Relaxed structures: OsSi on amorphous HfO2

The learned potential PET-MAD made the oxide and the electrode by melting and quenching. DFT then relaxed the atoms toward forces of 0.1 eV/Å.

A periodic stack of oxide and electrode (Hf42O84Os43Si43), relaxed in r2SCAN:
212
Lattice="10.5 0 0 0 10.5 0 0 0 26.6285" pbc="T T T"
Hf 6.545 3.974 0.094
Hf 5.051 10.045 0.153
Hf 1.505 1.524 0.477
Hf 2.741 4.504 0.463
O 8.261 5.366 0.484
Hf 0.265 8.624 0.546
Hf 8.226 1.172 0.765
O 6.377 2.227 1.14
O 10.157 1.93 1.246
O 0.443 4.872 1.209
O 1.483 10.165 1.228
O 9.28 9.891 1.273
O 7.234 7.434 1.597
O 1.817 7.785 1.608
O 6.69 10.252 1.599
O 2.416 2.721 1.805
O 5.993 4.824 1.945
O 4.196 9.69 1.977
O 2.905 5.547 2.065
O 9.926 7.442 2.054
O 8.188 3.514 2.363
Hf 7.782 5.645 2.592
Hf 10.15 3.36 2.737
Hf 8.423 8.745 2.72
Hf 1.135 6.164 2.76
Hf 2.48 9.266 2.891
O 4.488 1.649 3.133
Hf 6.008 3.108 3.096
Hf 5.547 10.446 3.393
O 9.688 5.251 3.556
O 1.84 0.567 3.731
O 1.389 4.097 3.736
Hf 2.741 2.599 3.872
O 6.845 1.587 4.149
O 8.037 7.01 4.087
O 7.089 9.401 4.119
O 9.668 2.09 4.172
O 1.632 7.754 4.162
O 9.65 9.593 4.219
O 4.419 3.736 4.411
O 7.169 4.449 4.547
O 4.137 9.336 4.49
Hf 0.305 0.619 5.102
Hf 8.98 5.729 5.444
Hf 8.035 2.469 5.588
O 1.538 2.282 5.684
O 5.339 6.538 5.675
O 0.522 5.778 5.875
Hf 8.194 9.328 5.858
Hf 5.173 4.631 6.067
Hf 0.969 7.81 6.057
O 9.448 3.811 6.213
O 9.32 7.64 6.22
Hf 4.729 8.329 6.18
O 8.816 0.715 6.264
O 0.852 9.73 6.381
O 6.368 9.306 6.533
O 6.538 3.208 6.699
Hf 1.048 3.98 6.749
O 3.152 4.432 6.735
O 2.795 7.417 6.811
Si 3.538 4.038 8.414
Si 3.267 7.352 8.45
Os 8.649 7.323 8.467
Si 2.522 0.898 8.581
Os 5.782 3.483 8.722
Si 5.34 1.171 8.849
Os 4.151 9.661 8.83
Si 7.634 5.177 8.863
Si 0.453 6.97 9.098
Os 5.523 6.657 9.259
Si 9.486 9.411 9.301
Os 1.657 3.038 9.447
Os 10.154 4.757 9.367
Si 6.849 8.648 9.522
Si 9.89 2.36 9.875
Os 0.744 0.302 10.017
Os 2.646 5.638 9.994
Os 1.965 8.329 10.317
Os 8.346 0.651 10.484
Os 8.018 3.655 10.719
Si 6.044 4.913 10.715
Si 4.342 8.13 10.694
Si 8.675 7.235 10.829
Si 6.104 2.241 10.94
Si 3.151 10.424 10.903
Os 5.779 10.374 10.962
Os 4.02 3.591 11.103
Os 0.395 6.228 11.394
Os 10.235 8.955 11.645
Si 2.036 2.499 11.76
Os 10.404 3.628 11.932
Os 6.533 7.87 11.884
Si 10.054 0.97 12.023
Os 4.384 6.084 12.001
Si 2.229 7.307 12.552
Os 8.485 5.673 12.752
Os 1.882 0.409 12.89
Os 6.182 3.859 12.877
Os 2.209 4.744 12.91
Os 4.006 9.018 12.871
Os 7.737 10.355 12.932
Si 8.497 8.135 13.2
Si 5.421 0.504 13.264
Si 8.378 3.228 13.296
Os 3.928 2.411 13.666
Si 6.326 6.292 13.716
Os 0.162 7.205 13.848
Si 0.202 9.621 13.984
Os 9.731 1.524 14.227
Si 1.414 2.513 14.279
Si 4.187 7.324 14.462
Os 10.166 4.447 14.571
Os 4.418 4.982 14.614
Os 6.292 8.606 14.596
Si 3.402 0.459 14.866
Si 7.621 0.828 15.206
Si 5.606 2.849 15.241
Si 8.925 6.458 15.228
Os 2.221 8.901 15.182
Si 2.213 4.565 15.365
Os 7.271 4.736 15.38
Os 8.845 9.152 15.368
Si 0.966 6.895 16.135
Si 9.241 3.197 16.335
Os 2.551 2.363 16.424
Si 4.813 8.589 16.506
Si 1.346 0.228 16.668
Si 5.733 6.322 16.688
Os 3.354 6.588 16.669
Os 6.781 9.973 17.005
Os 9.468 0.748 17.131
Os 7.103 2.384 17.084
Os 7.825 7.28 17.125
Os 3.835 0.091 17.187
Os 4.832 4.159 17.174
Os 0.846 4.68 17.296
Os 0.097 8.716 17.405
Si 0.578 2.382 17.7
Si 2.51 8.607 17.705
Si 7.032 4.651 17.858
Si 9.968 6.466 18.142
Si 3.866 2.303 18.416
Si 2.929 4.992 18.357
Si 8.529 9.166 18.455
Si 5.671 0.743 18.619
Si 8.04 1.213 18.895
O 7.332 5.102 19.413
O 10.159 6.512 19.922
O 3.341 2.241 20.009
Hf 7.142 7.088 20.107
Hf 0.512 8.439 20.247
O 8.444 8.846 20.164
O 5.271 7.312 20.383
O 7.982 1.211 20.566
O 0.296 10.439 20.646
O 9.665 3.636 20.687
Hf 0.604 4.891 20.772
O 2.361 8.406 20.784
O 5.791 2.986 20.941
Hf 7.712 3.753 20.905
Hf 2.144 0.675 21.031
O 4.009 10.325 21.029
Hf 5.761 0.905 21.346
O 2.494 4.912 21.581
O 1.563 2.456 21.742
O 7.489 5.825 21.66
Hf 4.228 8.368 21.73
Hf 3.886 3.452 21.785
O 6.184 9.408 21.808
Hf 8.976 10.15 21.982
O 10.266 8.491 22.186
O 0.384 5.896 22.544
O 4.495 1.767 22.805
O 7.738 3.645 22.862
O 2.03 0.268 22.991
O 7.216 0.79 22.958
O 4.844 4.723 22.994
O 9.749 1.115 23.073
O 3.173 7.097 23.24
O 5.895 7.329 23.423
Hf 6.682 5.365 23.489
Hf 2.148 5.444 23.634
O 8.342 8.892 23.568
Hf 0.983 2.088 23.685
O 4.271 9.256 23.705
O 2.75 3.36 23.851
Hf 9.958 7.433 23.947
Hf 6.452 9.552 23.863
Hf 8.253 2.171 24.229
O 10.008 3.338 24.255
O 8.422 6.042 24.506
Hf 2.454 9.855 24.745
Hf 4.516 2.304 24.806
O 6.333 3.168 24.802
Hf 4.436 7.255 24.905
O 0.568 5.892 25.006
O 5.629 0.585 25.132
O 0.998 8.552 25.05
O 1.003 0.786 25.266
O 3.146 5.782 25.498
O 8.192 0.596 25.579
O 5.982 5.835 25.596
O 6.159 8.579 25.782
O 9.289 7.935 25.931
O 1.315 3.35 26.047
Hf 10 4.52 25.973
O 3.393 0.889 26.065
O 3.636 8.718 26.096
O 8.402 3.064 26.184
Hf 7.551 7.101 26.256
O 4.412 3.557 26.466

A periodic stack of oxide and electrode (Hf42O84Os43Si43), relaxed in r2SCAN:
212
Lattice="10.5 0 0 0 10.5 0 0 0 27.0821" pbc="T T T"
O 9.471 0.527 0.022
O 6.708 1.192 0.08
O 5.976 5.285 0.123
Hf 2.749 2.121 0.243
O 3.859 3.869 0.274
O 1.328 6.257 0.335
Hf 6.054 3.16 0.753
Hf 5.262 0.089 0.936
O 8 3.872 0.916
Hf 5.534 7.217 0.912
O 1.243 8.752 1.014
O 4.026 8.93 1.008
O 6.713 9.096 1.086
O 9.582 5.797 1.231
O 3.66 6.475 1.189
O 9.318 8.529 1.408
O 1.872 0.796 1.502
O 4.519 1.903 1.71
Hf 10.186 3.901 1.657
Hf 10.422 10.32 1.676
O 1.774 3.367 1.779
O 7.226 6.53 1.902
Hf 0.306 7.179 2.075
O 10.102 1.927 2.341
O 5.307 4.432 2.292
Hf 3.337 4.777 2.274
O 6.846 2.487 2.746
Hf 7.676 8.484 2.837
O 8.5 10.409 2.787
O 5.344 10.402 2.963
O 5.364 7.804 3.104
O 0.7 5.256 3.172
Hf 3.693 9.089 3.196
Hf 7.014 4.679 3.335
Hf 1.77 1.755 3.363
O 2.077 7.754 3.355
Hf 8.505 1.667 3.726
O 8.917 3.88 3.701
O 0.673 10.347 3.66
Hf 5.092 1.856 3.832
O 3.314 3.155 3.799
O 9.347 7.565 3.764
O 3.733 5.764 4.022
O 3.244 0.478 4.078
O 7.208 6.173 4.62
O 0.64 2.61 4.77
O 5.757 3.891 4.752
O 7.13 8.745 4.841
O 6.754 1.197 4.899
Hf 0.144 4.442 4.973
Hf 2.439 6.929 5.241
Hf 5.551 7.235 5.23
O 3.865 8.591 5.219
O 9.193 0.721 5.385
Hf 0.234 9.789 5.561
Hf 3.986 4.187 5.682
O 1.899 5.003 5.733
Hf 8.761 7.262 5.732
O 0.629 7.75 5.689
O 4.213 2.049 5.872
Hf 7.483 10.33 6.155
O 4.223 6.216 6.342
O 9.487 5.442 6.445
Hf 3.653 0.304 6.484
O 9.07 9.032 6.562
O 1.713 10.483 6.552
O 6.844 7.285 6.871
O 5.524 10.081 7.07
Si 9.136 5.225 8.206
Si 4.84 3.742 8.321
Si 8.058 1.021 8.469
Si 6.737 6.88 8.509
Si 5.855 10.342 8.755
Os 8.74 3.125 9.033
Si 3.724 1.379 9.089
Si 1.892 5.672 9.097
Si 0.556 2.747 9.246
Os 6.768 4.665 9.383
Os 2.763 3.615 9.642
Si 1.059 9.953 9.733
Os 6.159 2.037 9.759
Os 8.679 6.783 9.894
Si 3.883 8.384 9.944
Os 1.148 7.606 10.065
Os 6.423 8.521 10.178
Si 9.266 8.96 10.199
Os 9.62 0.787 10.265
Os 0.129 4.881 10.631
Si 7.381 0.144 10.803
Si 4.715 4.493 10.777
Os 1.947 1.304 10.887
Os 4.697 0.089 11.108
Os 6.461 6.146 11.364
Os 8.299 3.002 11.572
Si 0.142 2.761 11.816
Os 2.564 9.301 11.755
Si 2.246 4.326 11.886
Os 4.094 2.642 12.102
Si 8.555 5.293 12.113
Si 2.437 6.996 12.052
Si 10.379 7.048 12.083
Os 4.872 8.079 12.162
Os 0.048 9.522 12.221
Si 6.349 1.938 12.329
Os 8.147 7.886 12.506
Si 8.897 0.907 12.861
Os 4.096 5.611 13.026
Os 6.683 10.036 12.969
Si 1.974 0.564 13.203
Os 1.115 5.628 13.583
Os 1.626 2.845 13.652
Os 4.117 10.03 13.696
Os 6.37 6.516 13.85
Si 5.503 3.868 13.98
Os 1.674 8.416 14.237
Os 7.82 3.072 14.401
Os 8.93 6.076 14.409
Si 9.664 8.787 14.366
Os 5.42 1.47 14.537
Si 10.099 3.821 14.552
Os 0.127 0.488 14.655
Os 4.508 7.857 14.943
Os 7.902 0.638 15.121
Os 7.432 8.398 15.3
Si 2.589 6.18 15.355
Os 2.811 1.166 15.477
Si 7.15 4.982 15.612
Os 4.788 5.283 15.847
Si 4.195 3.001 15.935
Si 5.633 9.943 15.863
Si 1.591 3.243 16.054
Si 2.635 9.347 16.142
Si 0.489 7.854 16.286
Os 9.704 2.414 16.542
Os 0.043 5.468 16.551
Si 8.528 6.707 16.849
Os 9.451 9.78 16.782
Si 0.952 0.721 17.024
Si 7.291 2.84 17.03
Si 5.622 7.253 17.101
Os 5.362 1.379 17.407
Si 7.408 0.16 17.617
Os 2.565 5.002 17.597
Os 4.28 9.181 17.751
Si 4.778 3.874 18.005
Si 9.017 4.306 18.04
Os 6.862 5.23 17.983
Os 7.456 8.322 18.217
Os 1.39 8.946 18.167
Si 0.682 3.531 18.329
Si 3.16 7.201 18.378
Si 0.865 6.596 18.486
Si 9.705 9.189 19.098
Si 4.178 0.465 19.305
O 10.408 6.402 19.898
O 6.533 5.347 20.21
Hf 8.158 6.564 20.223
O 2.959 1.266 20.26
O 7.045 8.223 20.518
O 5.117 0.078 20.758
Hf 1.145 2.438 20.811
O 1.515 4.324 21.26
O 9.866 2.148 21.515
O 4.317 3.318 21.807
Hf 0.697 6.201 21.791
Hf 5.834 4.694 21.921
Hf 6.528 9.464 21.954
Hf 4.103 1.318 22.069
O 9.183 6.006 22.068
O 8.409 10.36 22.1
O 2.691 6.397 22.344
O 7.345 3.555 22.512
O 2.783 10.024 22.643
O 2.114 2.216 22.693
Hf 8.381 1.779 22.808
O 6.789 6.198 22.793
O 0.65 8.079 22.815
O 6.176 0.981 22.934
Hf 2.709 4.279 23.025
O 4.952 8.364 23.146
Hf 2.854 8.129 23.434
O 7.639 8.503 23.492
Hf 9.597 9.236 23.463
O 0.722 5.046 23.558
O 4.564 5.06 23.626
Hf 8.472 5.012 23.694
O 0.033 0.551 23.96
O 3.998 1.423 24.111
O 9.225 3.14 24.199
Hf 2.157 0.559 24.287
Hf 6.252 7.409 24.469
O 8.057 0.947 24.847
O 6.972 5.413 25.03
Hf 5.81 1.134 25.06
O 2.645 4.157 25.113
O 2.084 6.889 25.062
O 2.533 9.3 25.2
O 9.436 5.746 25.402
O 9.443 8.9 25.356
O 6.115 9.676 25.549
Hf 9.903 1.828 25.613
Hf 4.656 4.829 25.634
Hf 0.926 5.292 25.595
O 5.766 3.1 25.706
O 1.437 1.617 25.871
O 4.642 7.037 25.877
O 7.287 7.553 26.375
O 4.102 0.89 26.506
Hf 7.971 9.621 26.456
O 10.499 3.567 26.736
Hf 2.585 7.819 26.851
Hf 8.025 5.738 26.958

A periodic stack of oxide and electrode (Hf42O84Os43Si43), relaxed in r2SCAN:
212
Lattice="10.5 0 0 0 10.5 0 0 0 27.0935" pbc="T T T"
O 4.614 3.732 0.023
O 8.838 7.382 0.305
O 2.447 7.354 0.422
Hf 0.642 0.474 0.485
O 9.019 1.023 0.515
O 7.231 5.293 0.462
Hf 3.824 5.678 0.456
O 6.97 9.235 0.52
Hf 7.778 3.432 0.804
Hf 0.316 7.415 0.912
Hf 6.888 7.283 1.073
O 4.916 1.14 1.414
Hf 3.506 2.662 1.373
O 1.585 3.597 1.515
O 4.883 7.18 1.512
O 1.908 9.702 1.674
Hf 3.678 8.829 1.935
O 9.425 3.32 1.986
O 4.088 4.626 2.248
O 7.006 2.31 2.267
O 0.282 0.798 2.42
O 0.137 6.111 2.471
O 9.979 8.496 2.496
Hf 8.857 1.258 2.764
O 7.599 7.163 2.806
Hf 0.451 4.248 3.151
Hf 5.667 1.278 3.405
O 3.672 2.296 3.431
O 4.571 9.898 3.432
O 7.303 10.477 3.374
O 2.562 8.008 3.472
Hf 0.827 9.547 3.571
Hf 9.255 7.05 3.888
O 2.119 5.008 4.198
Hf 4.375 4.585 4.252
O 8.472 2.385 4.405
O 0.501 2.633 4.42
O 9.321 5.055 4.41
O 9.595 0.028 4.546
O 2.186 0.139 4.568
O 6.345 5.447 4.62
O 5.892 3.058 4.758
O 0.382 7.871 4.885
Hf 2.307 2.076 5.102
Hf 2.199 6.936 5.149
Hf 7.74 4.112 5.266
O 4.199 6.315 5.304
Hf 7.45 9.731 5.284
O 7.981 7.799 5.372
O 5.859 0.64 5.46
Hf 3.967 9.786 5.464
O 3.614 3.467 5.796
Hf 9.622 1.653 5.913
O 5.714 8.704 5.91
Hf 6.094 6.76 6.149
O 2.875 8.411 6.265
O 3.551 1.017 6.421
Hf 5.064 2.317 6.643
O 0.992 1.96 6.747
O 8.437 0.132 6.833
O 8.295 2.905 6.806
O 7.665 5.468 6.963
Si 2.514 4.909 8.084
Si 0.705 2.588 8.271
Si 8.649 0.385 8.504
Si 8.443 5.179 8.485
Si 4.797 6.255 8.691
Os 8.926 2.734 8.938
Os 4.589 3.862 8.943
Si 4.839 1.092 9.027
Os 0.296 4.985 8.995
Si 6.717 3.229 9.684
Si 10.231 7.108 9.738
Si 3.459 8.544 9.742
Os 2.396 2.957 9.765
Os 0.308 0.746 9.878
Os 9.15 9.23 10.007
Os 2.636 6.305 10.071
Os 2.823 0.32 10.151
Os 7.022 0.816 10.165
Si 7.176 6.089 10.352
Si 7.034 8.584 10.633
Os 1.182 8.803 10.638
Si 10.415 3.689 10.878
Os 5.096 7.21 10.947
Os 4.666 2.045 11.18
Os 5.112 9.878 11.179
Os 5.766 4.572 11.521
Si 2.379 4.301 11.683
Os 9.087 1.85 11.775
Os 0.654 6.055 11.847
Os 8.82 7.233 11.837
Si 10.2 10.213 12.026
Os 1.285 1.999 12.088
Si 6.779 2.545 12.184
Si 2.423 7.734 12.274
Si 7.69 10.478 12.4
Si 3.352 0.438 12.511
Si 7.81 5.149 12.685
Os 3.875 5.841 12.899
Os 6.575 8.524 13.026
Os 3.834 3.157 13.327
Os 9.882 3.888 13.311
Os 5.608 0.611 13.508
Os 1.466 9.802 13.528
Os 4.1 8.705 13.625
Si 10.138 6.877 13.883
Os 1.763 4.603 14.047
Os 9.159 9.13 13.966
Os 5.851 4.631 14.246
Os 10.115 1.25 14.278
Si 2.013 1.667 14.272
Os 7.752 2.453 14.295
Os 7.715 6.863 14.534
Os 1.925 7.054 14.544
Si 5.208 6.881 14.868
Si 5.273 2.44 15.111
Si 7.819 0.249 15.172
Si 8.108 4.614 15.274
Si 0.566 8.808 15.586
Si 4.787 10.396 15.645
Si 0.16 3.128 15.652
Os 10.262 5.57 15.869
Si 3.077 8.694 15.877
Os 2.738 3.148 15.952
Os 2.171 0.32 16.147
Si 4.541 4.714 16.349
Si 8.201 8.469 16.314
Si 2.048 5.319 16.682
Os 6.597 3.627 16.882
Os 8.962 1.516 17.001
Os 3.848 6.882 17.076
Os 4.685 1.623 17.239
Os 7.912 6.247 17.25
Os 6.67 10.188 17.161
Si 0.218 10.496 17.311
Si 6.022 7.878 17.353
Si 8.799 3.901 17.635
Os 10.144 8.147 17.764
Si 2.41 1.923 17.937
Os 0.645 3.648 17.989
Si 5.841 5.605 18.333
Si 6.812 1.783 18.401
Si 9.995 5.836 18.37
Si 1.934 7.488 18.386
Si 8.623 9.983 18.512
Si 0.047 2.051 19.683
O 0.772 0.495 20.071
Si 8.319 1.366 20.076
O 1.709 7.034 20.055
O 3.477 4.588 20.349
Hf 1.646 4.939 20.345
Hf 0.27 8.737 20.596
O 3.761 1.675 20.719
O 8.681 8.04 20.78
O 0.885 2.798 21.036
Hf 5.085 5.424 21.054
O 4.677 7.402 21.322
O 5.995 3.538 21.435
Hf 2.137 1.043 21.579
O 7.639 1.192 21.622
O 9.142 4.499 21.732
O 2.116 9.42 21.728
O 5.767 10.001 21.671
Hf 7.872 9.541 21.829
Hf 5.398 1.549 21.854
Hf 8.819 6.531 22.239
Hf 4.114 9.003 22.213
O 6.796 5.804 22.295
O 0.154 7.414 22.288
O 9.882 9.803 22.256
O 1.527 4.907 22.403
Hf 0.096 3.443 22.908
Hf 7.4 3.864 22.937
O 3.719 0.65 23.028
O 7.463 8.068 23.122
O 4.293 5.578 23.206
O 1.302 1.744 23.31
O 6.151 2.291 23.613
O 8.903 2.616 23.742
Hf 0.395 8.804 23.878
O 8.782 5.417 23.956
Hf 5.904 6.704 24.061
O 4.6 8.399 24.058
Hf 2.538 5.242 24.192
O 3.4 3.244 24.51
O 1.94 7.219 24.466
O 0.781 4.139 24.645
O 6.472 4.687 24.687
O 9.663 10.268 24.814
Hf 2.608 1.325 24.877
O 9.643 7.657 24.89
O 2.045 9.806 24.955
Hf 5.269 3.098 25.256
O 7.29 0.014 25.408
O 4.562 1.144 25.536
Hf 8.786 1.535 25.466
Hf 3.259 8.244 25.65
O 7.105 7.27 25.669
O 4.463 6.492 25.787
Hf 8.657 5.817 25.888
O 0.364 1.826 25.957
Hf 8.529 8.976 26.029
O 9.044 3.683 26.293
O 2.403 4.903 26.338
O 6.849 2.242 26.47
Hf 0.699 3.839 26.664
Hf 5.817 0.262 26.842
O 10.477 5.711 26.857
O 0.003 9.191 26.975
O 4.256 9.379 27.044
O 2.451 1.56 27.09

A periodic stack of oxide and electrode (Hf42O84Os43Si43), relaxed in r2SCAN:
212
Lattice="10.5 0 0 0 10.5 0 0 0 26.7723" pbc="T T T"
Hf 5.677 1.69 0.11
Hf 0.553 1.513 0.159
Hf 8.307 9.719 0.194
Hf 3.288 9.074 0.323
O 9.887 8.376 0.539
Hf 5.941 6.866 0.568
O 2.023 0.24 0.76
O 1.978 5.371 1.045
O 4.55 5.359 1.104
O 9.987 5.458 1.121
O 4.563 0.011 1.15
O 9.668 2.923 1.32
O 6.979 8.499 1.332
O 7.101 0.668 1.371
O 7.422 5.684 1.446
O 1.802 7.899 1.532
O 4.563 2.481 1.74
O 9.729 0.119 1.809
O 1.626 2.59 1.809
O 4.422 7.957 1.813
Hf 0.603 4.323 2.333
Hf 3.026 1.106 2.399
Hf 8.451 1.76 2.542
Hf 3.164 6.465 2.548
Hf 0.16 8.945 2.468
Hf 5.901 9.722 2.637
O 7.28 3.364 2.898
Hf 5.346 3.948 2.887
O 1.781 10.071 3.166
O 9.245 7.494 3.294
Hf 8.103 5.768 3.353
O 1.266 6.07 3.435
O 3.352 4.547 3.457
O 5.942 5.807 3.532
O 4.438 0.177 3.72
O 7.388 0.235 3.752
O 9.578 4.457 3.882
O 9.445 1.726 4.333
O 2.301 1.823 4.287
O 5.835 8.559 4.324
O 3.498 7.05 4.492
O 10.284 9.482 4.511
O 5.076 3.044 4.625
Hf 1.354 0.175 5.069
Hf 3.11 3.396 5.207
O 7.699 6.602 5.202
Hf 1.805 6.206 5.376
Hf 5.558 6.668 5.421
Hf 9.192 7.97 5.386
O 1.184 4.21 5.466
Hf 7.973 0.61 5.59
Hf 4.758 9.774 5.595
Hf 9.89 3.237 5.689
O 2.812 9.813 5.938
O 0.294 7.149 6.104
O 6.043 0.716 6.2
O 7.927 2.634 6.174
O 5.956 4.886 6.308
O 0.437 1.528 6.399
O 8.333 9.395 6.4
O 3.271 5.319 6.518
Hf 5.878 2.874 6.618
O 5.083 8.116 6.731
O 3.81 2.546 6.788
Si 10.46 1.341 8.069
Si 3.679 5.399 8.205
Os 8.656 2.908 8.292
Os 6.101 4.918 8.437
Si 2.462 8.353 8.716
Os 4.073 2.977 8.796
Os 4.764 7.501 8.856
Si 0.985 6.503 9.143
Si 7.142 6.94 9.079
Si 3.248 0.874 9.235
Si 6.302 2.551 9.422
Si 10.025 4.517 9.444
Os 1.206 10.287 9.409
Si 9.353 9.621 9.451
Si 5.923 9.453 9.681
Os 1.101 2.532 9.845
Os 9.281 7.245 10.023
Os 2.249 4.693 10.061
Os 7.53 0.521 10.234
Os 7.737 4.849 10.436
Si 8.647 2.576 10.649
Os 4.718 4.849 10.657
Si 0.877 8.349 10.693
Os 3.787 9.561 10.721
Os 3.163 6.969 10.94
Os 3.833 2.283 11.283
Os 10.03 0.788 11.448
Os 5.848 7.402 11.366
Si 7.954 8.848 11.41
Si 1.934 0.77 11.56
Si 5.493 0.473 11.765
Si 9.513 5.776 11.828
Os 6.431 2.793 11.9
Os 10.259 3.57 12.012
Si 2.121 3.261 12.543
Si 6.39 5.301 12.501
Os 10.383 7.814 12.723
Si 2.342 8.368 12.815
Os 1.644 5.558 12.87
Os 7.59 0.468 13.027
Si 8.556 2.593 13.343
Os 4.271 4.064 13.334
Si 5.216 8.825 13.347
Os 3.455 0.086 13.37
Os 4.033 6.711 13.362
Si 9.828 9.96 13.359
Os 7.816 8.287 13.739
Os 0.869 1.664 13.757
Si 5.131 1.847 13.87
Os 9.467 5.372 14.131
Os 6.874 4.115 14.514
Si 0.799 3.936 14.77
Si 0.75 6.863 14.873
Os 1.164 9.266 14.863
Si 2.941 1.65 15.113
Si 7.443 6.36 15.188
Si 3.05 7.768 15.236
Si 6.839 9.846 15.223
Si 5.109 5.518 15.341
Os 9.121 0.216 15.396
Os 2.653 5.359 15.393
Os 6.801 1.69 15.567
Os 9.118 2.982 15.614
Os 5.555 7.803 15.627
Si 0.613 1.572 16.042
Os 4.564 3.306 16.072
Os 9.322 7.63 16.239
Os 3.637 9.844 16.261
Si 9.319 5.253 16.788
Si 4.865 1.258 17.197
Os 7.189 3.926 17.237
Si 1.478 9.812 17.174
Os 0.782 3.762 17.321
Os 2.467 1.594 17.466
Si 8.644 9.709 17.509
Os 6.213 9.897 17.51
Si 1.924 5.877 17.623
Si 7.214 7.654 17.568
Os 4.401 5.674 17.763
Si 4.504 8.115 17.784
Os 9.916 1.183 18.017
Si 7.461 1.541 17.956
Si 0.418 7.709 17.998
Si 3.071 3.741 18.354
Si 9.172 3.412 18.455
Si 6.66 5.699 18.746
O 0.06 7.933 19.676
Hf 0.755 10.003 19.794
O 3.056 3.653 20.147
O 9.183 3.675 20.137
Hf 3.424 5.773 20.423
O 7.308 5.881 20.367
O 2.524 9.576 20.48
O 4.351 1.101 20.84
Hf 9.454 1.642 20.813
O 0.944 1.38 20.938
O 4.27 7.546 20.861
O 7.516 0.988 21.034
O 6.292 8.862 20.982
O 1.637 6.093 21.091
O 9.641 10.034 21.077
Hf 2.672 2.147 21.484
O 6.474 3.584 21.52
Hf 4.216 9.516 21.467
Hf 6.092 6.966 21.647
Hf 0.085 7.168 21.621
Hf 8.244 4.419 21.748
Hf 5.883 1.764 21.946
O 4.671 5.422 22.01
Hf 7.883 9.665 21.999
O 8.599 7.702 22.35
O 9.066 2.784 22.67
O 9.952 5.437 22.682
O 2.712 0.527 22.887
O 0.831 8.331 22.94
O 5.784 10.457 22.884
O 4.151 2.742 22.953
O 7.108 5.485 23.14
O 1.648 3.076 23.192
O 3.812 8.722 23.307
Hf 5.367 4.323 23.548
O 6.287 7.84 23.48
O 8.472 0.185 23.569
O 6.521 2.617 23.901
Hf 0.398 4.317 24.14
Hf 2.049 9.39 24.052
Hf 8.04 6.97 24.312
Hf 2.782 1.769 24.548
Hf 8.22 1.814 24.587
Hf 5.503 9.354 24.607
O 4.315 5.142 24.981
O 1.204 0.579 25.051
O 9.423 3.479 25.221
O 1.603 5.458 25.288
O 3.739 10.355 25.326
O 9.596 6.152 25.408
O 7.689 8.57 25.433
O 6.573 0.391 25.606
O 1.912 8.237 25.746
O 6.997 5.878 25.778
O 4.155 2.622 25.853
O 1.613 2.983 25.87
O 4.852 8.069 26.076
O 9.243 0.858 26.155
Hf 3.171 4.433 26.367
O 7.123 3.044 26.614
Hf 8.42 4.65 26.713
Hf 0.681 6.798 26.68
